Relaxed surfaces of Hf7ZrO16 (P1)

Miller indices refer to the conventional cell with roughly a = 7.2 Å, b = 7.2 Å, c = 7.3 Å, alpha = 119.2°, beta = 119.2°, gamma = 90.4°. A slab's termination, or an adsorbate's site, needn't be the most stable one. Unless it was free, the lattice is the bulk crystal's, which may come from another functional.

A (011) slab (28 Hf, 64 O and 4 Zr atoms), relaxed in r2SCAN with the first 48 atoms held:
96
Lattice="7.1374 0 0 3.5047 11.9389 0 0 0 29.7683" pbc="T T F"
Hf 5.309 6.704 11.81
Hf 7.249 0.844 11.859
O 2.97 2.91 11.902
O 5.246 4.57 11.928
O 7.269 10.702 12.224
O 5.258 1.13 12.581
O 1.973 0.453 12.838
O 3.461 6.09 12.894
O 3.416 10.932 12.909
Hf 7.103 4.09 13.073
Hf 5.408 10.173 13.127
O 4.715 8.262 13.153
Hf 3.656 4.054 13.435
Hf 8.859 9.911 13.377
O 6.527 6.118 13.466
O 8.796 7.784 13.509
O 7.32 1.978 13.787
O 1.663 4.352 14.161
O 5.52 3.671 14.407
O 3.452 2.208 14.477
O 6.995 9.296 14.455
Hf 3.516 7.306 14.647
Zr 5.452 1.433 14.702
O 8.265 11.457 14.723
Hf 1.764 1.183 14.954
Hf 7.209 7.261 15.003
O 2.929 9.327 15.045
O 5.206 10.988 15.071
O 3.723 5.181 15.367
O 5.217 7.548 15.724
O 7.053 0.569 16.037
O 9.07 6.871 15.981
O 7.008 5.411 16.053
Hf 7.062 10.508 16.216
O 1.169 2.741 16.297
Hf 1.863 4.652 16.27
Hf 5.313 4.39 16.52
O 2.981 0.597 16.609
Hf 3.615 10.472 16.578
O 5.251 2.263 16.652
O 7.28 8.396 16.931
O 8.76 10.77 17.304
O 3.449 3.774 17.598
O 3.411 8.626 17.621
O 5.479 10.089 17.55
Hf 7.108 1.785 17.791
Zr 5.411 7.851 17.845
O 4.72 5.936 17.867
O 3.392 0.367 7.532
O 6.902 0.468 7.752
Hf 5.1 0.039 8.534
Zr 1.618 0.064 8.48
O 4.844 10.019 8.512
O 8.724 9.919 8.925
O 7.062 3.971 9.127
O 3.511 4.078 9.49
O 4.957 1.606 9.908
Hf 3.559 9.54 9.936
O 6.914 11.525 9.929
O 1.718 1.467 10.141
Hf 5.394 3.528 10.061
Hf 1.68 3.557 10.159
O 10.413 11.512 10.28
Hf 7.252 9.589 10.415
O 3.689 7.367 10.564
O 6.989 7.509 10.921
O 5.251 9.656 11.082
O 7.058 2.855 11.41
O 9.048 9.115 11.353
Hf 3.529 0.93 11.519
O 8.37 5.09 11.464
Zr 9.082 6.965 11.66
O 6.635 3.798 18.11
O 8.765 5.598 18.112
Hf 3.56 1.683 18.166
Hf 8.844 7.678 18.21
O 3.67 11.622 18.434
O 1.693 1.864 18.844
O 5.443 1.368 19.053
O 6.977 11.766 19.181
O 6.953 7.043 19.377
Hf 8.971 11.193 19.355
Hf 3.371 5.087 19.468
O 8.523 9.194 19.543
Hf 7.077 5.016 19.615
O 5.165 8.837 19.646
Hf 5.224 10.83 19.688
O 2.985 7.043 19.812
O 5.16 4.772 20.304
O 1.672 4.545 20.449
O 3.298 10.571 20.743
Hf 3.005 8.546 21.194
Hf 6.514 8.467 21.261
O 6.3 10.377 21.318
O 8.399 8.197 22.035
O 4.736 8.048 22.086

A (011) slab (42 Hf, 96 O and 6 Zr atoms), relaxed in r2SCAN with the first 48 atoms held:
144
Lattice="7.1374 0 0 3.5047 11.9389 0 0 0 36.0555" pbc="T T F"
Hf 1.764 1.183 14.954
Hf 7.209 7.261 15.003
O 2.929 9.327 15.045
O 5.206 10.988 15.071
O 3.723 5.181 15.367
O 5.217 7.548 15.724
O 7.053 0.569 16.037
O 9.07 6.871 15.981
O 7.008 5.411 16.053
Hf 7.062 10.508 16.216
O 1.169 2.741 16.297
Hf 1.863 4.652 16.27
Hf 5.313 4.39 16.52
O 2.981 0.597 16.609
Hf 3.615 10.472 16.578
O 5.251 2.263 16.652
O 7.28 8.396 16.931
O 8.76 10.77 17.304
O 3.449 3.774 17.598
O 3.411 8.626 17.621
O 5.479 10.089 17.55
Hf 7.108 1.785 17.791
Zr 5.411 7.851 17.845
O 4.72 5.936 17.867
Hf 3.663 1.74 18.146
Hf 8.861 7.601 18.097
O 6.521 3.806 18.189
O 1.66 5.467 18.215
O 3.683 11.599 18.511
O 1.672 2.027 18.868
O 5.524 1.349 19.125
O 7.012 6.986 19.181
O 6.968 11.829 19.196
Hf 3.517 4.987 19.36
O 8.266 9.159 19.44
Hf 8.959 11.07 19.414
Hf 7.208 4.951 19.722
Hf 5.273 10.808 19.664
O 2.941 7.015 19.753
O 5.21 8.681 19.796
O 3.735 2.875 20.074
O 5.215 5.249 20.448
O 1.934 4.568 20.694
O 3.409 10.192 20.742
O 7.003 3.105 20.764
Hf 7.068 8.203 20.934
O 1.174 0.415 21.011
Zr 1.866 2.33 20.989
O 3.326 0.337 7.487
O 6.855 0.402 7.738
Zr 1.55 0.017 8.487
Hf 5.013 0.026 8.455
O 4.857 9.956 8.461
O 7.192 3.897 8.996
O 8.817 9.935 8.967
O 3.58 4.001 9.245
O 5.03 1.546 9.844
Hf 5.475 3.569 9.909
Hf 3.612 9.475 9.892
O 6.897 11.45 9.899
Hf 1.797 3.564 10.014
O 1.799 1.518 10.077
O 3.627 11.444 10.3
O 3.64 7.349 10.489
Hf 7.37 9.542 10.459
O 7.194 7.482 10.844
O 5.352 9.292 11.099
Hf 3.58 0.921 11.405
O 7.034 2.861 11.378
O 5.512 4.933 11.423
O 8.554 5.025 11.422
O 9.166 9.151 11.415
O 3.258 2.955 11.72
Zr 9.117 6.946 11.653
Hf 5.329 7.014 11.748
Hf 7.257 0.85 11.825
O 7.28 10.599 12.235
O 5.282 0.993 12.49
O 2.013 0.457 12.703
Hf 7.064 4.211 12.926
O 3.605 6.09 12.886
O 3.471 10.939 12.923
O 4.694 8.291 13.245
Hf 5.422 10.189 13.168
O 6.595 6.245 13.314
Hf 3.552 4.048 13.395
Hf 8.928 9.923 13.441
O 8.829 7.735 13.518
O 7.32 1.927 13.782
O 1.626 4.368 14.064
O 5.486 3.712 14.162
O 3.435 2.219 14.412
O 7.012 9.285 14.441
Zr 5.474 1.442 14.701
Hf 3.533 7.268 14.717
O 8.27 11.482 14.693
O 5.242 0.02 21.251
Hf 5.321 2.11 21.274
O 6.507 10.212 21.256
Hf 3.59 8.125 21.36
O 7.247 5.976 21.746
O 8.755 8.354 22.019
O 5.461 7.743 22.16
O 3.451 1.503 22.314
O 3.406 6.235 22.332
Hf 3.466 11.377 22.495
O 4.885 3.596 22.704
Hf 5.379 5.597 22.667
O 6.595 1.455 22.844
Hf 7.155 11.373 22.801
O 1.633 3.221 22.918
Hf 1.695 5.304 22.964
O 3.676 9.216 23.298
O 8.957 10.874 23.475
O 5.173 11.52 23.577
O 6.926 9.47 23.845
Hf 3.553 2.653 24.155
Zr 8.907 8.846 24.245
O 7.003 4.65 24.272
O 8.391 6.833 24.293
Hf 7.12 2.55 24.425
O 3.133 4.664 24.513
O 5.199 6.595 24.462
Hf 5.24 8.64 24.539
O 3.727 0.509 24.683
O 1.854 2.236 25.308
O 5.239 2.452 25.324
O 7.064 0.644 25.371
Hf 1.905 0.126 25.586
O 3.304 8.039 25.8
Hf 6.933 6.049 25.9
O 4.941 10.113 25.941
O 8.886 10.147 25.851
Hf 3.428 6.001 25.988
O 6.614 8.06 26.15
Hf 5.27 0.194 26.211
O 8.711 5.702 26.748
O 5.175 5.554 26.816
O 6.801 11.601 27.095
Hf 2.955 9.6 27.531
Hf 6.51 9.572 27.53
O 9.832 11.539 27.76
O 8.322 9.115 28.295
O 4.789 9.255 28.411

A (01-2) slab (28 Hf, 64 O and 4 Zr atoms), relaxed in r2SCAN with the first 48 atoms held:
96
Lattice="7.1374 0 0 -3.5108 11.9349 0 0 0 29.7644" pbc="T T F"
Hf 3.591 5.521 11.806
O 3.536 7.652 11.92
O 1.243 9.334 11.895
Hf -1.614 11.383 11.859
O 5.555 1.522 12.226
O 3.532 11.089 12.592
O 0.247 11.772 12.83
O 1.698 1.298 12.915
O 1.734 6.128 12.882
Hf 3.691 2.055 13.125
Hf -1.753 8.132 13.07
O 3.004 3.968 13.16
Hf 0 2.319 13.375
Zr 1.935 8.178 13.422
O -0.068 4.454 13.496
O 4.79 6.116 13.477
O -1.544 10.252 13.789
O -0.065 7.88 14.172
O 3.803 8.567 14.412
O 5.281 2.929 14.456
O 1.741 10.039 14.482
Hf 1.797 4.929 14.643
O 6.561 0.765 14.737
Hf 3.732 10.785 14.698
O 1.203 2.917 15.04
Hf 5.483 4.965 15.004
Hf 0.04 11.039 14.951
O 3.495 1.235 15.065
O 2.003 7.039 15.371
O 3.491 4.672 15.737
O 0.207 5.355 15.975
O -1.818 11.645 16.027
O -1.854 6.816 16.06
Hf 5.344 1.715 16.214
Hf 0.139 7.573 16.269
O -0.547 9.485 16.304
Hf 3.586 7.836 16.52
Zr 1.894 1.76 16.566
O 3.518 9.971 16.641
O 1.238 11.633 16.622
O 5.553 3.834 16.934
O -0.106 1.463 17.316
O 3.763 2.149 17.557
O 1.7 3.622 17.627
O 1.729 8.447 17.6
Hf 3.692 4.368 17.842
Hf -1.755 10.446 17.788
O 3.01 6.283 17.881
O 1.75 11.855 7.537
O -1.861 11.77 7.773
Hf 3.52 0.22 8.486
Hf 6.989 0.246 8.548
O 3.214 2.194 8.563
O -0.087 2.316 8.896
O -1.786 8.248 9.124
O 1.796 8.153 9.489
O 5.223 0.699 9.923
Hf 1.85 2.686 9.928
O 3.26 10.615 9.916
Hf 3.682 8.693 10.056
O 0.003 10.778 10.114
Hf -0.037 8.668 10.158
O 1.493 0.725 10.301
Zr 5.53 2.649 10.378
O 1.967 4.858 10.56
O 5.29 4.747 10.931
O 3.531 2.574 11.095
O 0.196 3.125 11.342
O -1.784 9.371 11.406
O -0.465 7.133 11.467
Hf 1.818 11.307 11.526
Hf 0.232 5.254 11.661
O -0.086 6.624 18.105
O -2.24 8.439 18.105
Hf -0.019 4.548 18.213
Hf 1.83 10.541 18.17
O 1.949 0.602 18.436
O -0.036 10.353 18.847
O 3.715 10.854 19.051
O 5.252 0.458 19.196
Hf 0.111 1.029 19.361
O 5.216 5.164 19.364
O -0.325 3.03 19.548
Hf 1.636 7.136 19.462
O 3.429 3.397 19.643
Zr -1.808 7.214 19.627
Hf 3.496 1.403 19.692
O 1.243 5.187 19.823
O 3.408 7.468 20.323
O -0.063 7.682 20.447
O 1.572 1.65 20.749
Hf 1.26 3.679 21.196
O 4.562 1.858 21.324
Hf 4.766 3.767 21.265
O -0.483 4.034 22.036
O 2.993 4.183 22.09

A (01-2) slab (42 Hf, 96 O and 6 Zr atoms), relaxed in r2SCAN with the first 48 atoms held:
144
Lattice="7.1374 0 0 -3.5108 11.9349 0 0 0 36.0536" pbc="T T F"
O 1.203 2.917 15.04
Hf 5.483 4.965 15.004
Hf 0.04 11.039 14.951
O 3.495 1.235 15.065
O 2.003 7.039 15.371
O 3.491 4.672 15.737
O 0.207 5.355 15.975
O -1.818 11.645 16.027
O -1.854 6.816 16.06
Hf 5.344 1.715 16.214
Hf 0.139 7.573 16.269
O -0.547 9.485 16.304
Hf 3.586 7.836 16.52
Zr 1.894 1.76 16.566
O 3.518 9.971 16.641
O 1.238 11.633 16.622
O 5.553 3.834 16.934
O -0.106 1.463 17.316
O 3.763 2.149 17.557
O 1.7 3.622 17.627
O 1.729 8.447 17.6
Hf 3.692 4.368 17.842
Hf -1.755 10.446 17.788
O 3.01 6.283 17.881
Hf -0.001 4.622 18.096
Hf 1.932 10.483 18.148
O -0.056 6.752 18.209
O -2.349 8.434 18.185
O 1.962 0.622 18.515
O -0.06 10.19 18.882
O 3.792 10.872 19.12
O 5.243 0.399 19.204
O 5.279 5.228 19.171
Hf 0.099 1.155 19.414
O -0.588 3.068 19.449
Hf 1.792 7.232 19.359
Hf 3.545 1.419 19.664
Zr -1.657 7.278 19.711
O 3.478 3.554 19.786
O 1.198 5.216 19.767
O 2.001 9.352 20.079
O 3.48 6.98 20.461
O 1.689 2.03 20.745
O 0.211 7.667 20.702
O -1.851 9.14 20.771
Hf 5.342 4.029 20.933
Hf 0.14 9.885 20.987
O -0.542 11.8 21.026
O 1.6 11.895 7.496
O -1.978 11.84 7.753
Hf 6.817 0.263 8.444
Hf 3.36 0.285 8.516
O 3.187 2.288 8.488
O -0.013 2.287 8.953
O -1.688 8.311 9.015
O 1.855 8.231 9.258
O 5.177 0.785 9.892
Hf 1.908 2.769 9.888
Hf 3.739 8.668 9.926
O 3.326 10.697 9.855
Hf 0.061 8.666 10.02
O 0.083 10.716 10.039
O 1.944 0.8 10.307
Zr 5.645 2.711 10.429
O 1.915 4.894 10.495
O 5.48 4.783 10.866
O 3.629 2.965 11.114
O 0.31 3.097 11.407
O -0.293 7.201 11.439
O -1.798 9.372 11.38
Hf 1.855 11.327 11.408
O 3.742 7.343 11.482
Hf 0.261 5.28 11.661
O 1.513 9.303 11.709
Hf 3.601 5.224 11.768
Hf -1.618 11.386 11.831
O 5.56 1.628 12.225
O 3.553 11.227 12.502
O 0.278 11.775 12.693
O 1.747 1.303 12.923
O 1.861 6.112 12.888
Hf -1.783 8.034 12.943
Hf 3.704 2.043 13.165
O 2.987 3.945 13.259
O 4.856 6.005 13.331
Hf 0.061 2.309 13.439
Zr 1.854 8.178 13.363
O -0.048 4.499 13.51
O -1.548 10.305 13.784
O -0.086 7.874 14.071
O 3.776 8.536 14.191
O 5.292 2.939 14.438
O 1.729 10.033 14.403
O 6.564 0.745 14.7
Hf 1.81 4.961 14.727
Hf 3.749 10.777 14.707
O 7.029 0.262 21.247
O 4.772 2.029 21.253
Hf 3.59 10.106 21.28
Hf 1.857 4.102 21.366
O -1.615 6.235 21.753
O -0.115 3.862 22.037
O 3.728 4.48 22.148
O 1.675 5.988 22.341
O 1.71 10.704 22.308
Hf 1.74 0.842 22.494
Hf 3.652 6.619 22.672
O 3.159 8.624 22.71
Zr 5.427 0.854 22.798
O -0.114 9.008 22.908
O -2.291 10.775 22.857
Hf -0.038 6.917 22.977
O 1.939 3.017 23.307
O 0.093 1.355 23.481
O 3.433 0.726 23.598
O 5.212 2.782 23.863
Hf 0.054 3.374 24.245
Hf 1.812 9.568 24.154
O -0.44 5.386 24.324
O -1.871 7.561 24.268
Hf -1.761 9.666 24.428
O 3.485 5.61 24.457
O 1.381 7.568 24.512
Hf 3.512 3.569 24.55
O 1.983 11.705 24.69
O 3.497 9.759 25.323
O 0.112 9.979 25.307
O -1.815 11.565 25.391
Hf 3.673 0.151 25.598
O 0.005 2.077 25.85
O 1.544 4.158 25.807
Hf 5.147 6.171 25.905
O 3.209 2.103 25.958
Zr 1.623 6.214 26.006
Hf 7.032 0.094 26.215
O 4.845 4.168 26.182
O -0.221 6.538 26.777
O 3.396 6.669 26.812
O 5.059 0.614 27.106
Hf 1.195 2.62 27.543
Hf 4.749 2.645 27.548
O 0.939 0.684 27.773
O -0.572 3.106 28.306
O 3.028 2.963 28.428
